Relaxed point defects in Y2Si2O7 (C2/m)

Each is one defect in a periodic cell, named by the atoms that it adds and removes. Nearby atoms may have rearranged, and its site needn't be the most stable one. Unless it was free, the lattice is the bulk crystal's, which may come from another functional.

One interstitial Mg atom (MgO42Si12Y12, charge -4), loosely relaxed in r2SCAN:
67
Lattice="1.9284 0 -9.2661 0.9642 -8.9924 -4.633 -10.3257 -4.4962 0.007" pbc="T T T"
O -6.193 -12.198 -12.813
O -2.534 -10.442 -12.767
O 0.005 -9.148 -12.506
Si -2.929 -9.207 -11.796
O -4.428 -9.657 -11.222
Si -6.022 -9.201 -11.19
Si 0.832 -9.172 -11.101
O 1.189 -4.746 -10.59
O -2.004 -9.083 -10.484
O -6.21 -7.773 -10.424
O -6.58 -10.412 -10.262
O 0.668 -7.793 -10.263
O -3.127 -5.588 -10.194
Y 1.825 -2.719 -9.944
Y -1.467 -7.091 -9.654
Y -5.004 -11.631 -9.288
Y -5.047 -6.211 -9.259
Y 1.865 -6.315 -9.024
O -0.054 -3.022 -8.408
O -6.848 -12.244 -8.289
O -3.398 -7.523 -8.331
O -7.052 -5.882 -8.32
O -0.271 -5.706 -8.335
O -3.502 -10.234 -8.148
O -7.877 -8.869 -8.03
O -0.731 -8.714 -8.013
O -4.471 -4.464 -7.849
Si -0.408 -4.322 -7.501
Si -3.805 -8.804 -7.407
O -5.432 -8.624 -7.282
Si -7.351 -4.606 -7.345
O -2.003 -4.211 -7.091
O -8.843 -12.01 -7
O -8.88 -4.81 -6.835
Si -6.958 -8.783 -6.704
Si 0.191 -8.877 -6.631
Si -3.515 -4.409 -6.56
O 0.403 -4.394 -6.091
O -6.45 -4.534 -5.963
O -3.198 -8.807 -5.904
O -7.08 -10.119 -5.766
O -7.239 -7.5 -5.728
O -0.496 -1.486 -5.56
O -0.418 -7.82 -5.482
O -3.676 -5.726 -5.545
O -3.815 -3.193 -5.478
Y -9.241 -10.775 -4.997
Y -9.276 -7.293 -4.56
Y -6.093 -11.649 -4.485
Y -2.281 -7.333 -4.415
Y -6.081 -6.18 -4.409
Mg -3.486 -4.526 -3.958
Y -2.179 -1.732 -4.05
O -0.627 -5.865 -3.778
O -8.037 -5.748 -3.492
O -8.452 -9.136 -3.448
O -4.97 -7.819 -3.377
O -5.251 -4.384 -3.257
O -0.385 -2.834 -3.055
Si -1.458 -4.804 -2.801
O -2.797 -6.033 -2.622
Si -8.6 -4.346 -2.578
Si -4.55 -4.172 -1.65
O -1.682 -1.284 -1.352
O -7.685 -4.4 -1.2
O -5.354 -2.838 -1.097
Y -3.533 -1.763 -0.187

One interstitial Mg atom (MgO42Si12Y12, charge -3, atomic moments summing to 0.4 μB), loosely relaxed in r2SCAN:
67
Lattice="1.9284 0 -9.2661 0.9642 -8.9924 -4.633 -10.3257 -4.4962 0.007" pbc="T T T"
O -7.475 -13.041 -13.613
O -2.655 -10.35 -12.956
O -5.719 -11.907 -12.593
O 0.031 -9.012 -12.532
Si -2.952 -9.013 -12.068
O -4.514 -9.049 -11.599
Si -6.099 -9.015 -11.22
Si 0.859 -9.021 -11.147
O -2.106 -8.997 -10.699
O 1.418 -4.516 -10.585
O -3.007 -5.855 -10.48
O -6.433 -10.323 -10.335
O -6.393 -7.688 -10.341
O 0.519 -7.723 -10.191
Y -4.911 -11.775 -9.628
Y -5.026 -6.213 -9.466
Y -1.613 -7.24 -9.292
Y 1.911 -2.733 -9.326
Y -1.578 -1.786 -9.268
Y -8.3 -10.811 -9.164
O -3.656 -10.337 -8.353
O -6.571 -12.081 -8.297
Mg 0.715 -9.021 -8.25
O -3.656 -7.646 -8.323
O -6.917 -5.885 -8.281
O -0.102 -5.812 -8.32
O -1.178 -8.996 -8.207
O -0.061 -3.129 -8.22
O -4.314 -4.55 -8.131
O -7.877 -8.986 -7.973
Si -7.385 -4.424 -7.584
Si -3.894 -9.005 -7.433
Si -0.35 -4.501 -7.387
O -1.953 -4.455 -7.109
O -5.476 -8.958 -6.99
O -8.818 -4.587 -6.66
Si -3.523 -4.516 -6.723
Si -7.047 -8.982 -6.586
O -6.436 -4.585 -6.151
O -3.124 -9.04 -6.004
O 0.405 -4.498 -5.956
O -3.828 -3.163 -5.877
Si 0.197 -8.894 -5.84
O -0.717 -7.464 -5.757
O -3.755 -5.84 -5.806
O -7.348 -10.314 -5.706
O -7.356 -7.65 -5.718
O -0.479 -1.318 -5.555
Y -5.832 -6.236 -4.875
Y -5.963 -11.776 -4.771
Y -2.566 -1.758 -4.653
Y -2.502 -7.278 -4.644
Y -9.255 -7.186 -4.557
Y 0.961 -6.289 -4.634
O -4.575 -7.7 -3.707
O -7.506 -5.97 -3.567
O -1.129 -3.212 -3.631
O -1.074 -5.899 -3.539
O -5.14 -4.473 -3.544
O -8.834 -8.99 -3.351
Si -8.194 -4.514 -3.045
Si -1.352 -4.532 -2.701
O -2.912 -4.561 -2.217
Si -4.534 -4.51 -2.054
O -7.633 -4.462 -1.452
O -4.861 -3.186 -1.149
O -1.594 -1.319 -0.825

One interstitial Mg atom (MgO42Si12Y12, charge -1, atomic moments summing to 0.7 μB), loosely relaxed in r2SCAN:
67
Lattice="1.9284 0 -9.2661 0.9642 -8.9924 -4.633 -10.3257 -4.4962 0.007" pbc="T T T"
O -5.872 -12.082 -12.869
O -2.872 -10.14 -12.824
O -0.003 -8.85 -12.619
Si -2.96 -8.752 -11.971
O 2.406 -8.471 -11.747
O -4.516 -8.479 -11.55
Si 0.87 -8.806 -11.263
Si -6.061 -8.826 -11.151
O -2.125 -8.838 -10.588
O 1.369 -4.495 -10.649
O -6.216 -10.205 -10.292
O 0.451 -7.617 -10.255
O -6.491 -7.543 -10.24
O -2.769 -5.786 -10.244
Y -8.323 -10.768 -9.366
Y -4.958 -11.743 -9.252
Y -4.935 -6.18 -9.232
Y 1.865 -2.814 -9.193
Y -1.504 -7.27 -9.015
Y -1.684 -1.896 -8.502
O -7.045 -12.202 -8.238
O -3.476 -10.437 -8.164
O -3.708 -7.753 -8.2
O 0.243 -6.083 -8.154
O -7.114 -5.756 -8.219
O -0.17 -3.484 -8.243
O -7.785 -9.027 -7.965
O -4.283 -4.462 -8.016
O -0.971 -9.206 -7.886
Si -7.304 -4.38 -7.368
Si -3.915 -9.094 -7.319
O -1.936 -5.579 -7.254
Si -0.442 -4.83 -7.328
O -5.458 -9.268 -6.853
Si -3.301 -4.37 -6.629
Si -7.052 -9.074 -6.528
Si -0.087 -9.104 -6.519
O -3.003 -9.158 -5.972
O 0.307 -4.605 -5.891
O -6.623 -4.479 -5.918
O -0.151 -1.273 -5.895
O -4.174 -3.105 -5.754
O -7.286 -7.692 -5.692
O -3.889 -5.68 -5.66
O -7.45 -10.376 -5.644
O -0.35 -7.761 -5.647
Y -2.419 -1.896 -5.252
Y -2.484 -7.216 -4.879
Y -5.894 -11.705 -4.668
Y -9.337 -7.275 -4.68
Y -5.869 -6.168 -4.682
Y 0.939 -6.289 -4.529
O -4.437 -7.528 -3.679
O -7.92 -5.883 -3.621
O -1.184 -5.797 -3.636
O -1.068 -3.059 -3.642
O -8.816 -8.963 -3.281
O -5.364 -4.48 -3.24
Si -1.368 -4.426 -2.789
Si -8.244 -4.562 -2.724
O -9.807 -4.699 -2.261
O -2.946 -4.125 -2.35
Mg -3.019 -1.962 -2.217
Si -4.514 -4.442 -1.86
O -7.389 -4.503 -1.341
O -4.74 -3.042 -1.013
O -1.486 -1.459 -1.017

One interstitial Mg atom (MgO42Si12Y12, charge +1, atomic moments summing to 0.7 μB), relaxed in r2SCAN:
67
Lattice="1.9284 0 -9.2661 0.9642 -8.9924 -4.633 -10.3257 -4.4962 0.007" pbc="T T T"
O -5.888 -12.068 -12.872
O -2.837 -10.223 -12.813
O 0.064 -8.87 -12.533
Si -2.998 -8.838 -11.973
O -7.848 -13.076 -11.651
O -4.541 -8.634 -11.517
Si 0.947 -8.828 -11.173
Si -6.104 -8.905 -11.124
O -2.127 -8.892 -10.606
O 1.357 -4.482 -10.61
O -6.479 -7.579 -10.252
O -6.298 -10.259 -10.237
O 0.498 -7.596 -10.214
O -2.802 -5.794 -10.235
Y -4.957 -6.24 -9.282
Y -4.955 -11.745 -9.243
Y -8.388 -10.691 -9.244
Y -1.516 -7.317 -9.155
Y 1.898 -2.727 -9.217
Y -1.653 -1.788 -8.704
O -7.018 -12.16 -8.227
O -3.467 -10.413 -8.182
O -3.592 -7.707 -8.176
O -0.115 -5.879 -8.155
O -7.038 -5.759 -8.223
O -0.061 -3.21 -8.174
O -4.374 -4.498 -8.013
O -0.971 -9.203 -7.942
O -7.86 -8.966 -7.926
Si -7.238 -4.39 -7.361
Si -3.884 -9.063 -7.318
Si -0.395 -4.534 -7.286
O -5.459 -9.153 -6.93
O -1.996 -4.414 -6.906
Si -0.115 -9.054 -6.555
Si -3.611 -4.521 -6.588
Si -7.046 -9.02 -6.528
O -3.014 -9.177 -5.938
O -6.46 -4.472 -5.945
O 0.394 -4.516 -5.875
O -7.421 -10.354 -5.674
O -0.429 -7.698 -5.708
O -3.891 -5.877 -5.736
O -3.962 -3.203 -5.697
O -0.14 -1.24 -5.724
O -7.285 -7.674 -5.641
Y -2.308 -1.826 -5.238
Y -5.931 -11.707 -4.717
Y -2.483 -7.297 -4.722
Y -9.297 -7.259 -4.585
Y 0.944 -6.269 -4.567
Y -5.906 -6.207 -4.638
O -4.479 -7.587 -3.643
O -7.906 -5.845 -3.597
O -1.182 -5.795 -3.633
O -1.125 -3.059 -3.616
O -8.856 -9.006 -3.254
O -5.34 -4.485 -3.258
Si -1.369 -4.444 -2.756
Si -8.247 -4.519 -2.717
O -9.822 -4.613 -2.265
O -2.95 -4.159 -2.317
Mg -2.932 -2.009 -2.347
Si -4.525 -4.45 -1.857
O -7.391 -4.508 -1.338
O -1.508 -1.41 -1.051
O -4.758 -3.059 -1.006

One interstitial S atom (O42SSi12Y12, charge -2), loosely relaxed in r2SCAN:
67
Lattice="1.9284 0 -9.2661 0.9642 -8.9924 -4.633 -10.3257 -4.4962 0.007" pbc="T T T"
O -6.043 -12.165 -12.946
O -2.578 -10.38 -12.89
O -0.075 -8.956 -12.497
Si -2.938 -9.064 -11.991
O -4.503 -9.251 -11.584
Si -6.092 -9.126 -11.198
Si 0.829 -9.009 -11.158
O -2.11 -9.009 -10.594
O 1.377 -4.528 -10.609
O -6.464 -10.463 -10.339
O -3.049 -5.904 -10.325
O -6.241 -7.845 -10.207
O 0.541 -7.706 -10.222
Y 1.897 -2.721 -9.369
Y -4.97 -11.742 -9.274
Y -1.535 -7.244 -9.303
Y -5.01 -6.269 -9.289
Y 1.905 -6.277 -9.164
Y -1.52 -1.693 -9.243
O -6.936 -12.152 -8.257
O -0.205 -5.763 -8.307
O -0.08 -3.107 -8.276
O -3.542 -10.314 -8.231
O -3.521 -7.614 -8.235
O -7.015 -5.847 -8.249
O -4.4 -4.5 -7.97
O -7.895 -8.975 -7.95
O -0.991 -8.929 -7.931
Si -3.853 -8.958 -7.376
Si -7.308 -4.485 -7.393
Si -0.433 -4.434 -7.401
O -5.463 -8.91 -7.113
O -2.006 -4.322 -6.998
O 1.44 -0.013 -6.964
O -8.898 -12.479 -6.758
Si -7.004 -8.951 -6.599
Si -3.577 -4.425 -6.571
Si -0.084 -8.86 -6.543
O -6.425 -4.452 -6.038
O 0.403 -4.491 -6.014
O -3.162 -8.977 -5.92
O -7.218 -10.272 -5.676
O -7.296 -7.617 -5.715
O -0.704 -7.515 -5.737
O -3.818 -5.767 -5.675
O -3.912 -3.083 -5.707
O -0.439 -1.389 -5.692
Y 0.968 -6.333 -4.865
Y -5.915 -11.787 -4.688
Y -5.894 -6.193 -4.694
Y -9.291 -7.275 -4.642
Y -2.518 -7.243 -4.582
Y -2.447 -1.733 -4.599
O -7.757 -5.675 -3.797
O -1.362 -3.42 -3.727
O -4.637 -7.705 -3.601
O -0.954 -6.018 -3.556
O -8.803 -9.046 -3.353
O -5.233 -4.47 -3.36
Si -1.386 -4.689 -2.726
Si -8.4 -4.483 -2.712
S 0.389 -1.548 -2.466
O -2.939 -4.945 -2.217
Si -4.517 -4.597 -1.92
O -7.457 -4.509 -1.353
O -4.734 -3.234 -1.045
O -1.521 -1.029 -0.76

One interstitial S atom (O42SSi12Y12), loosely relaxed in r2SCAN:
67
Lattice="1.9284 0 -9.2661 0.9642 -8.9924 -4.633 -10.3257 -4.4962 0.007" pbc="T T T"
O -5.86 -12.24 -12.942
O -2.701 -10.289 -12.819
O -0.151 -8.983 -12.545
Si -2.856 -8.939 -11.913
O -4.4 -8.743 -11.339
Si -6.043 -8.977 -11.205
O 1.943 -8.428 -11.152
Si 0.271 -8.802 -10.989
O -1.912 -8.981 -10.566
O 1.381 -4.49 -10.563
O -6.307 -10.342 -10.356
O -6.495 -7.645 -10.391
O 0.056 -7.356 -10.283
O -2.785 -5.787 -10.287
Y -4.865 -6.409 -9.608
Y 1.892 -6.314 -9.397
Y -4.937 -11.74 -9.234
Y -8.373 -7.248 -9.18
Y -1.497 -1.735 -9.218
Y -1.614 -7.137 -8.95
O -6.995 -12.17 -8.277
O -3.504 -10.375 -8.212
O -3.71 -7.726 -8.212
O -6.515 -6.121 -8.241
O -0.175 -3.227 -8.224
O 0.023 -5.914 -8.129
O -7.823 -9.049 -7.977
O -0.987 -8.978 -7.86
O -4.61 -4.512 -7.912
Si -6.512 -4.639 -7.504
Si -3.894 -9.071 -7.309
Si -0.433 -4.568 -7.346
O -2.084 -4.763 -7.204
S -8.548 -5.296 -7.008
O -5.447 -9.351 -6.89
Si -7.034 -9.111 -6.567
Si -3.602 -4.556 -6.573
Si -0.12 -9.02 -6.495
O -3.054 -8.99 -5.926
O -6.137 -4.456 -5.923
O 0.281 -4.508 -5.899
O -7.451 -10.439 -5.713
O -7.214 -7.779 -5.653
O -3.866 -5.889 -5.677
O -3.718 -3.194 -5.695
O -0.43 -7.695 -5.589
O -0.595 -1.215 -5.527
Y -5.879 -11.689 -4.785
Y 0.995 -2.708 -4.778
Y -2.47 -7.232 -4.605
Y -5.898 -6.261 -4.619
Y -9.344 -10.788 -4.549
Y -2.468 -1.797 -4.487
O -4.492 -7.612 -3.552
O -7.928 -5.859 -3.611
O -1.064 -5.811 -3.574
O -0.927 -3.126 -3.587
O -8.66 -9.009 -3.394
O -5.342 -4.499 -3.288
Si -8.263 -4.509 -2.75
Si -1.321 -4.447 -2.717
O -2.92 -4.291 -2.402
O -9.836 -4.525 -2.302
Si -4.469 -4.451 -1.925
O -7.406 -4.51 -1.372
O -4.813 -3.135 -1.014
O -1.414 -1.38 -1.012

One interstitial S atom (O42SSi12Y12, charge +2), loosely relaxed in r2SCAN:
67
Lattice="1.9284 0 -9.2661 0.9642 -8.9924 -4.633 -10.3257 -4.4962 0.007" pbc="T T T"
O -6.107 -12.22 -12.859
O -2.944 -10.316 -12.775
O 0.014 -9.155 -12.661
Si -3.002 -8.915 -11.95
O -4.517 -8.587 -11.48
Si 0.818 -9.098 -11.237
Si -6.101 -8.889 -11.181
O -2.08 -9.039 -10.622
O 1.373 -4.499 -10.573
O -6.317 -10.291 -10.379
O 0.563 -7.73 -10.391
O -6.492 -7.595 -10.284
O -2.939 -5.837 -10.348
Y -4.94 -11.786 -9.419
Y -1.493 -7.224 -9.431
Y -8.348 -10.755 -9.315
Y -4.952 -6.265 -9.341
Y -8.379 -7.285 -9.189
O -3.661 -10.299 -8.384
O -6.874 -12.109 -8.319
O -6.946 -5.884 -8.274
Y -1.89 -2.216 -8.288
O -3.516 -7.639 -8.215
O -0.058 -5.958 -8.232
O 0.029 -3.268 -8.196
O -0.912 -8.881 -8.056
O -7.741 -9.033 -7.954
O -4.396 -4.53 -7.969
Si -3.907 -9.008 -7.467
Si -7.3 -4.593 -7.359
Si -0.327 -4.623 -7.356
O -1.969 -4.379 -7.146
O -8.8 -13.229 -7.05
O -8.877 -4.728 -6.926
O -5.36 -8.956 -6.776
Si -0.027 -8.693 -6.737
Si -3.55 -4.554 -6.588
Si -6.997 -8.998 -6.513
O -2.865 -9.26 -6.088
O -6.434 -4.575 -5.992
O 0.38 -4.574 -5.92
O -0.592 -1.472 -5.802
O -7.361 -10.335 -5.655
O -7.337 -7.644 -5.673
O -0.466 -7.524 -5.729
O -3.762 -5.888 -5.687
O -3.786 -3.188 -5.72
Y -6.05 -11.806 -4.678
Y 0.953 -2.755 -4.694
Y -2.434 -7.302 -4.573
Y -5.903 -6.248 -4.617
Y -2.505 -1.771 -4.55
Y -9.361 -10.703 -4.543
O -7.985 -5.807 -3.671
O -4.454 -7.682 -3.644
O -1.109 -5.869 -3.557
O -1.055 -3.168 -3.588
O -8.802 -8.935 -3.333
O -5.348 -4.444 -3.322
Si -8.18 -4.444 -2.812
Si -1.386 -4.501 -2.699
O -2.964 -4.452 -2.269
Si -4.562 -4.457 -1.898
S -2.875 -1.638 -1.503
O -7.421 -4.524 -1.389
O -1.329 -1.124 -1.212
O -4.874 -3.164 -0.916

One interstitial S atom (O42SSi12Y12, charge +4), loosely relaxed in r2SCAN:
67
Lattice="1.9284 0 -9.2661 0.9642 -8.9924 -4.633 -10.3257 -4.4962 0.007" pbc="T T T"
O -5.781 -12.105 -12.967
O -2.669 -10.398 -12.902
O 0.065 -9.057 -12.535
Si -2.876 -9.076 -11.992
O -4.369 -8.851 -11.375
Si -6.024 -9.015 -11.232
Si -0.128 -8.962 -10.942
O -1.836 -9.153 -10.68
O -7.871 -12.677 -10.606
O 1.298 -4.492 -10.568
O -6.471 -7.601 -10.541
O -2.92 -5.858 -10.35
O -6.319 -10.307 -10.308
O 0.087 -7.502 -10.287
Y -4.925 -6.451 -9.577
Y 1.844 -6.212 -9.348
Y 1.918 -2.746 -9.327
Y -1.485 -1.779 -9.291
Y -4.947 -11.634 -9.195
Y -1.621 -7.075 -8.973
O -6.844 -5.858 -8.377
O -3.568 -10.323 -8.192
O -3.722 -7.672 -8.192
O -0.052 -5.807 -8.178
O -0.084 -3.109 -8.192
O -6.941 -11.894 -8.097
O -7.787 -8.919 -8.013
O -1.054 -8.979 -7.947
O -4.644 -4.555 -7.829
Si -6.303 -4.51 -7.738
Si -0.436 -4.459 -7.367
Si -3.895 -9.006 -7.267
O -2.096 -4.535 -7.207
O 1.409 -9.018 -7.12
O -5.439 -9.211 -6.747
Si -7.061 -8.966 -6.578
Si -0.166 -9.013 -6.594
Si -3.556 -4.512 -6.516
O -6.628 -4.63 -6.043
O -3.007 -8.981 -5.919
O 0.252 -4.51 -5.906
O -7.489 -10.306 -5.755
S -8.259 -4.984 -5.789
O -0.406 -7.685 -5.689
O -3.836 -5.871 -5.666
O -3.926 -3.19 -5.655
O -7.286 -7.629 -5.644
O -0.523 -1.259 -5.495
Y -5.854 -11.542 -5.039
Y 0.852 -2.897 -4.653
Y -9.341 -10.8 -4.622
Y -2.357 -7.295 -4.584
Y -5.691 -6.423 -4.61
Y -2.52 -1.87 -4.399
O -8.069 -5.368 -4.184
O -4.399 -7.734 -3.55
O -0.974 -5.905 -3.551
O -1.037 -3.228 -3.577
O -8.654 -9.049 -3.414
O -5.455 -4.582 -3.387
Si -8.326 -4.274 -2.76
Si -1.389 -4.573 -2.721
O -3.004 -4.547 -2.523
Si -4.548 -4.547 -2.018
O -7.455 -4.582 -1.457
O -4.813 -3.182 -1.154
O -1.422 -1.369 -1.102

One interstitial S atom (O42SSi12Y12, charge -1, atomic moments summing to 0.8 μB), loosely relaxed in r2SCAN:
67
Lattice="1.9284 0 -9.2661 0.9642 -8.9924 -4.633 -10.3257 -4.4962 0.007" pbc="T T T"
O -6.057 -12.188 -12.936
O -2.496 -10.386 -12.916
O -0.034 -8.973 -12.561
Si -2.926 -9.088 -12.021
O -4.491 -9.364 -11.656
Si -6.061 -9.166 -11.211
Si 0.822 -9.018 -11.186
O -2.116 -9.006 -10.618
O 1.358 -4.513 -10.598
O -6.478 -10.502 -10.374
O 0.531 -7.7 -10.274
O -3.048 -5.884 -10.334
O -6.14 -7.914 -10.177
Y -1.541 -7.231 -9.35
Y -4.971 -11.727 -9.278
Y -8.374 -7.28 -9.272
Y -4.998 -6.26 -9.28
Y -1.481 -1.688 -9.31
Y 1.901 -6.283 -9.206
O -0.202 -5.774 -8.334
O -0.091 -3.115 -8.276
O -6.917 -12.084 -8.219
O -3.558 -10.289 -8.23
O -3.5 -7.602 -8.236
O -6.985 -5.871 -8.222
O -0.921 -8.925 -7.972
O -4.414 -4.5 -7.954
O -7.852 -9.016 -7.93
Si -3.848 -8.933 -7.365
Si -7.31 -4.506 -7.38
Si -0.451 -4.459 -7.412
O -5.437 -8.86 -7.005
O -2.019 -4.387 -6.984
O 1.435 -0.062 -6.972
O 1.404 -8.045 -6.826
Si -6.998 -8.956 -6.552
Si -0.141 -8.721 -6.561
Si -3.592 -4.449 -6.557
O -6.46 -4.463 -6.002
O 0.397 -4.518 -6.03
O -3.077 -8.957 -5.944
O -7.352 -7.615 -5.69
O -0.719 -7.438 -5.731
O -3.881 -5.781 -5.655
O -3.912 -3.099 -5.698
O -0.479 -1.381 -5.702
O -7.226 -10.275 -5.633
Y 0.972 -6.298 -4.783
Y -5.951 -6.187 -4.668
Y 0.944 -2.801 -4.687
Y -5.904 -11.765 -4.637
Y -2.554 -7.214 -4.558
Y -2.479 -1.728 -4.623
O -7.922 -5.63 -3.751
O -1.329 -3.382 -3.736
O -4.665 -7.712 -3.614
O -0.976 -5.988 -3.547
O -8.807 -9.039 -3.345
O -5.302 -4.477 -3.35
Si -1.394 -4.65 -2.726
Si -8.4 -4.381 -2.673
S -9.776 -6.225 -2.348
O -2.962 -4.873 -2.26
Si -4.54 -4.57 -1.929
O -7.472 -4.466 -1.326
O -4.748 -3.209 -1.053
O -1.362 -1.034 -0.92

One interstitial S atom (O42SSi12Y12, charge +1, atomic moments summing to 0.7 μB), loosely relaxed in r2SCAN:
67
Lattice="1.9284 0 -9.2661 0.9642 -8.9924 -4.633 -10.3257 -4.4962 0.007" pbc="T T T"
O -5.813 -12.158 -12.947
O -2.651 -10.329 -12.835
O -0.125 -8.992 -12.544
Si -2.83 -8.988 -11.93
O -4.351 -8.861 -11.308
Si -6.005 -9.028 -11.194
O 1.888 -8.443 -11.139
Si 0.076 -8.855 -10.936
O -1.81 -9.018 -10.608
O 1.378 -4.531 -10.562
O -6.442 -7.683 -10.391
O -6.325 -10.379 -10.35
O -2.796 -5.81 -10.284
O 0.056 -7.396 -10.21
Y -4.868 -6.397 -9.594
Y 1.89 -6.321 -9.355
Y -4.939 -11.753 -9.244
Y -8.363 -7.306 -9.25
Y -1.489 -1.746 -9.231
Y -1.616 -7.099 -8.887
O -6.984 -12.17 -8.275
O -6.622 -6.015 -8.321
O -3.536 -10.361 -8.215
O -3.71 -7.706 -8.203
O -0.137 -3.2 -8.223
O 0.027 -5.885 -8.1
O -7.807 -9.038 -7.998
O -0.991 -8.994 -7.86
O -4.626 -4.509 -7.899
Si -6.433 -4.562 -7.549
Si -3.897 -9.054 -7.302
Si -0.425 -4.528 -7.337
O -2.083 -4.711 -7.216
S -8.575 -5.119 -7.107
O -5.446 -9.271 -6.835
Si -7.047 -9.05 -6.575
Si -3.591 -4.547 -6.567
Si -0.112 -9.017 -6.499
O -3.033 -8.997 -5.933
O -6.22 -4.502 -5.934
O 0.267 -4.479 -5.881
O -7.452 -10.378 -5.72
O -7.287 -7.687 -5.712
O -3.858 -5.884 -5.681
O -3.753 -3.197 -5.68
O -0.42 -7.688 -5.602
O -0.592 -1.265 -5.51
Y -5.866 -11.642 -4.85
Y 0.968 -2.743 -4.683
Y -9.337 -10.764 -4.585
Y -2.463 -7.25 -4.611
Y -5.884 -6.282 -4.61
Y -2.482 -1.837 -4.435
O -4.495 -7.649 -3.552
O -7.926 -5.852 -3.629
O -1.048 -5.845 -3.573
O -0.938 -3.152 -3.544
O -8.629 -9.019 -3.384
O -5.347 -4.519 -3.297
Si -8.255 -4.509 -2.752
Si -1.33 -4.497 -2.708
O -2.926 -4.349 -2.411
O -9.832 -4.528 -2.319
Si -4.476 -4.479 -1.931
O -7.4 -4.504 -1.374
O -4.8 -3.15 -1.034
O -1.384 -1.365 -0.986

One interstitial S atom (O42SSi12Y12, charge +3, atomic moments summing to 0.7 μB), loosely relaxed in r2SCAN:
67
Lattice="1.9284 0 -9.2661 0.9642 -8.9924 -4.633 -10.3257 -4.4962 0.007" pbc="T T T"
O -5.751 -12.092 -13.032
O -2.695 -10.356 -12.864
O -0.027 -8.988 -12.518
Si -2.906 -9.028 -11.967
O -4.388 -8.806 -11.314
Si -6.041 -9.044 -11.209
O -7.964 -12.524 -11.14
Si -0.18 -8.931 -10.918
O -1.875 -9.101 -10.643
O 1.328 -4.543 -10.563
O -6.5 -7.683 -10.45
O -6.313 -10.367 -10.32
O -2.816 -5.826 -10.331
O 0.09 -7.511 -10.203
Y -4.889 -6.47 -9.693
Y 1.868 -6.288 -9.337
Y 1.924 -2.768 -9.323
Y -4.949 -11.691 -9.208
Y -1.49 -1.744 -9.247
Y -1.608 -7.058 -8.871
O -6.761 -5.87 -8.476
O -6.981 -12.188 -8.277
O -3.575 -10.331 -8.215
O -3.75 -7.675 -8.198
O -0.112 -3.123 -8.181
O -7.787 -8.967 -8.062
O 0.004 -5.814 -8.118
O -1.016 -8.999 -7.908
O -4.595 -4.532 -7.851
Si -6.244 -4.506 -7.843
Si -3.924 -9.022 -7.287
Si -0.409 -4.463 -7.317
O -2.071 -4.651 -7.153
O -5.466 -9.3 -6.773
Si -7.086 -8.977 -6.621
Si -0.135 -9.015 -6.542
Si -3.559 -4.533 -6.51
S -8.357 -4.858 -6.291
O -6.695 -4.593 -6.17
O -3.047 -8.976 -5.929
O 0.28 -4.446 -5.865
O -7.541 -10.309 -5.809
O -7.305 -7.608 -5.754
O -0.449 -7.669 -5.675
O -3.928 -5.858 -5.651
O -3.886 -3.191 -5.661
O -0.557 -1.252 -5.534
Y -5.859 -11.476 -5.07
Y -2.441 -7.256 -4.608
Y -5.863 -6.361 -4.552
Y 0.959 -6.274 -4.631
Y 0.955 -2.763 -4.602
Y -2.501 -1.882 -4.373
O -4.484 -7.689 -3.55
O -7.879 -5.868 -3.571
O -1.048 -5.849 -3.599
O -0.947 -3.158 -3.522
O -8.634 -9.052 -3.406
O -5.388 -4.524 -3.35
Si -8.256 -4.511 -2.724
Si -1.355 -4.522 -2.719
O -2.961 -4.369 -2.502
O 0.483 -0.059 -2.346
Si -4.496 -4.489 -1.98
O -7.395 -4.479 -1.343
O -4.79 -3.144 -1.095
O -1.435 -1.348 -1.021

One interstitial C atom (CO42Si12Y12, charge +2), loosely relaxed in r2SCAN:
67
Lattice="1.9284 0 -9.2661 0.9642 -8.9924 -4.633 -10.3257 -4.4962 0.007" pbc="T T T"
O -5.759 -12.084 -12.947
O -2.668 -10.314 -12.862
O -0.109 -8.979 -12.529
Si -2.923 -8.971 -11.992
O 2.367 -8.666 -11.596
O -4.408 -8.872 -11.338
Si -6.059 -9.009 -11.199
Si -0.223 -8.963 -10.932
O -1.903 -8.981 -10.637
O 1.337 -4.498 -10.532
O -6.388 -10.357 -10.352
O -6.452 -7.664 -10.367
O -2.799 -5.811 -10.318
O 0.237 -7.603 -10.201
Y -4.911 -6.358 -9.589
Y -4.984 -11.732 -9.289
Y -8.367 -7.224 -9.257
Y 1.882 -6.256 -9.296
Y -1.489 -1.736 -9.238
Y -1.585 -7.105 -8.938
O -7.005 -12.177 -8.302
O -6.772 -5.825 -8.337
O -3.581 -10.339 -8.231
O -3.711 -7.675 -8.213
O -0.027 -5.806 -8.168
O -0.08 -3.106 -8.171
O -7.806 -8.97 -8.012
O -1.009 -8.996 -7.894
O -4.584 -4.491 -7.905
Si -6.268 -4.468 -7.62
Si -3.912 -9.029 -7.309
Si -0.414 -4.462 -7.337
O -2.069 -4.59 -7.206
O -5.456 -9.271 -6.814
Si -7.062 -9.016 -6.585
Si -3.557 -4.497 -6.55
Si -0.133 -8.993 -6.523
C -8.739 -5.144 -6.383
O -6.369 -4.493 -6.015
O -3.039 -8.984 -5.945
O 0.28 -4.486 -5.885
O -7.501 -10.362 -5.781
O -7.283 -7.681 -5.693
O -0.451 -7.65 -5.651
O -3.852 -5.836 -5.685
O -3.815 -3.154 -5.683
O -0.713 -1.342 -5.589
Y -5.872 -11.554 -4.954
Y 0.971 -2.717 -4.701
Y -9.345 -10.764 -4.586
Y -2.467 -7.237 -4.618
Y -5.917 -6.244 -4.646
Y -2.514 -1.913 -4.338
O -4.537 -7.632 -3.585
O -7.923 -5.86 -3.586
O -1.049 -5.859 -3.543
O -0.915 -3.159 -3.534
O -8.68 -8.993 -3.386
O -5.368 -4.486 -3.324
Si -8.27 -4.5 -2.749
Si -1.327 -4.496 -2.7
O -2.941 -4.31 -2.475
O 0.478 -0.017 -2.33
Si -4.486 -4.467 -1.964
O -7.403 -4.466 -1.372
O -4.791 -3.145 -1.049
O -1.417 -1.332 -1.001
